Relaxed structures: Pm-3m CoGa(110) on P-3m1 La2O3(01-11)

5 cells of CoGa(110) on 2 of La2O3(01-11), with [1-10] along [2-1-10]; the film is strained by −1.8% and −2.1% in the plane and +1.6% along its normal. The learned potential PET-MAD placed the film on the substrate, for up to three pairs of terminations. DFT then relaxed up to 6 Å on each side of the interface, with the rest of the substrate held and the rest of the film rigid, and the same atoms of each slab alone.

The interface (30 Co, 30 Ga, 28 La and 42 O atoms), relaxed in r2SCAN+rVV10:
130
Lattice="3.9241 0 0 0 13.9259 0 0 0 46.08" pbc="T T F"
O 1.96 5.966 6.999
O 3.922 12.929 6.999
La 3.919 4.836 7.584
La 1.957 11.799 7.584
O 1.967 2.831 8.009
O 0.005 9.794 8.009
La 3.922 1.047 8.143
La 1.96 8.01 8.143
O 0 6.905 8.789
O 1.962 13.868 8.789
O 0.001 4.345 9.857
O 1.963 11.308 9.857
La 1.962 3.181 10.48
La 3.924 10.145 10.48
O 3.923 1.306 10.689
O 1.961 8.269 10.689
La 0.001 6.434 11.071
La 1.963 13.397 11.071
O 1.964 5.313 11.713
O 0.002 12.276 11.713
O 1.962 2.653 12.807
O 0 9.616 12.807
La 0 1.525 13.474
La 1.962 8.488 13.474
O 0 6.634 13.736
O 1.962 13.597 13.736
La 1.962 4.781 13.997
La 0 11.744 13.997
O 0 3.653 14.664
O 1.962 10.616 14.664
O 0 0.994 15.773
O 1.962 7.957 15.773
La 0 6.83 16.441
La 1.962 13.793 16.441
O 1.962 4.976 16.702
O 0 11.939 16.702
La 0 3.122 16.963
La 1.962 10.085 16.963
O 1.962 1.995 17.63
O 0 8.957 17.63
O 0 6.298 18.739
O 1.962 13.261 18.739
La 1.962 5.171 19.407
La 0 12.134 19.407
O 0 3.317 19.668
O 1.962 10.28 19.668
La 1.962 1.463 19.929
La 0 8.426 19.929
O 0 0.336 20.596
O 1.962 7.299 20.596
O 1.962 4.589 21.685
O 3.924 11.519 21.686
La 0 3.486 22.371
La 1.962 10.411 22.418
O 1.961 1.637 22.755
O 3.924 8.615 22.791
La 1.962 6.761 22.929
La 3.923 13.674 22.894
O 0 5.583 23.535
O 1.961 12.506 23.537
O 3.922 2.993 24.687
O 1.962 9.968 24.804
O 3.923 0.024 25.302
La 1.96 1.856 25.303
O 1.963 7.011 25.389
La 0 8.85 25.509
La 3.922 5.172 25.81
La 1.962 12.148 25.824
O 1.96 3.987 26.446
O 3.923 11.006 26.633
Ga 1.959 4.099 28.394
Ga 1.959 6.839 28.477
Co 3.922 11.043 28.577
Ga 1.959 1.37 28.69
Ga 1.96 9.56 28.694
Co 3.922 0.005 28.89
Co 3.921 8.161 28.89
Ga 1.959 12.512 28.865
Co 3.921 2.716 28.967
Co 3.921 5.526 28.968
Ga 3.921 9.666 30.734
Co 1.959 11.042 30.831
Ga 3.921 12.443 30.769
Ga 3.921 1.321 30.865
Co 1.959 2.72 30.88
Ga 3.921 4.108 30.85
Co 1.959 5.493 30.862
Ga 3.921 6.888 30.875
Co 1.959 8.277 30.871
Co 1.959 13.85 30.902
Co 3.921 11.055 32.84
Ga 1.959 1.323 32.872
Co 3.921 2.712 32.896
Ga 1.959 4.107 32.859
Co 3.921 5.493 32.897
Ga 1.959 6.883 32.86
Co 3.921 8.291 32.88
Ga 1.958 9.663 32.853
Ga 1.958 12.447 32.861
Co 3.921 13.835 32.88
Ga 3.921 1.315 34.916
Co 1.958 2.707 34.889
Ga 3.921 4.1 34.916
Co 1.958 5.492 34.889
Ga 3.921 6.885 34.916
Co 1.958 8.277 34.889
Ga 3.921 9.67 34.916
Co 1.958 11.062 34.889
Ga 3.921 12.455 34.916
Co 1.958 13.848 34.889
Ga 1.956 1.315 36.934
Co 3.918 2.706 36.894
Ga 1.956 4.1 36.934
Co 3.918 5.491 36.894
Ga 1.956 6.885 36.934
Co 3.918 8.277 36.894
Ga 1.956 9.671 36.934
Co 3.918 11.062 36.894
Ga 1.956 12.456 36.934
Co 3.918 13.847 36.894
Co 1.952 2.708 38.841
Co 1.952 5.493 38.841
Co 1.952 8.278 38.841
Co 1.952 11.063 38.841
Co 1.952 13.849 38.841
Ga 3.916 1.316 39.172
Ga 3.916 4.101 39.172
Ga 3.916 6.886 39.172
Ga 3.916 9.672 39.172
Ga 3.916 12.457 39.172

The strained slab of Pm-3m CoGa(110) alone (30 Co and 30 Ga atoms), relaxed in r2SCAN+rVV10:
60
Lattice="3.9241 0 0 0 13.9259 0 0 0 24" pbc="T T F"
Ga 1.958 1.312 6.689
Ga 1.958 4.097 6.689
Ga 1.958 6.883 6.689
Ga 1.958 9.668 6.689
Ga 1.958 12.453 6.689
Co 3.92 2.704 7.022
Co 3.92 5.49 7.022
Co 3.92 8.275 7.022
Co 3.92 11.06 7.022
Co 3.92 13.845 7.022
Ga 3.922 1.312 8.937
Ga 3.922 4.097 8.937
Ga 3.922 6.882 8.937
Ga 3.922 9.667 8.937
Ga 3.922 12.452 8.937
Co 1.959 2.704 8.972
Co 1.959 5.489 8.972
Co 1.959 8.274 8.972
Co 1.959 11.059 8.972
Co 1.959 13.845 8.972
Ga 1.96 1.312 10.963
Co 3.922 2.704 10.989
Ga 1.96 4.097 10.963
Co 3.922 5.489 10.989
Ga 1.96 6.882 10.963
Co 3.922 8.274 10.989
Ga 1.96 9.667 10.963
Co 3.922 11.06 10.989
Ga 1.96 12.452 10.963
Co 3.922 13.845 10.989
Ga 3.923 1.312 13.021
Co 1.961 2.704 12.995
Ga 3.923 4.097 13.021
Co 1.961 5.489 12.995
Ga 3.923 6.882 13.021
Co 1.961 8.274 12.995
Ga 3.923 9.668 13.021
Co 1.961 11.06 12.995
Ga 3.923 12.453 13.021
Co 1.961 13.845 12.995
Ga 1.958 1.312 15.04
Co 3.92 2.704 15
Ga 1.958 4.097 15.04
Co 3.92 5.489 15
Ga 1.958 6.883 15.04
Co 3.92 8.274 15
Ga 1.958 9.668 15.04
Co 3.92 11.059 15
Ga 1.958 12.453 15.04
Co 3.92 13.844 15
Co 1.954 2.705 16.947
Co 1.954 5.49 16.947
Co 1.954 8.275 16.947
Co 1.954 11.061 16.947
Co 1.954 13.846 16.947
Ga 3.918 1.313 17.278
Ga 3.918 4.098 17.278
Ga 3.918 6.884 17.278
Ga 3.918 9.669 17.278
Ga 3.918 12.454 17.278
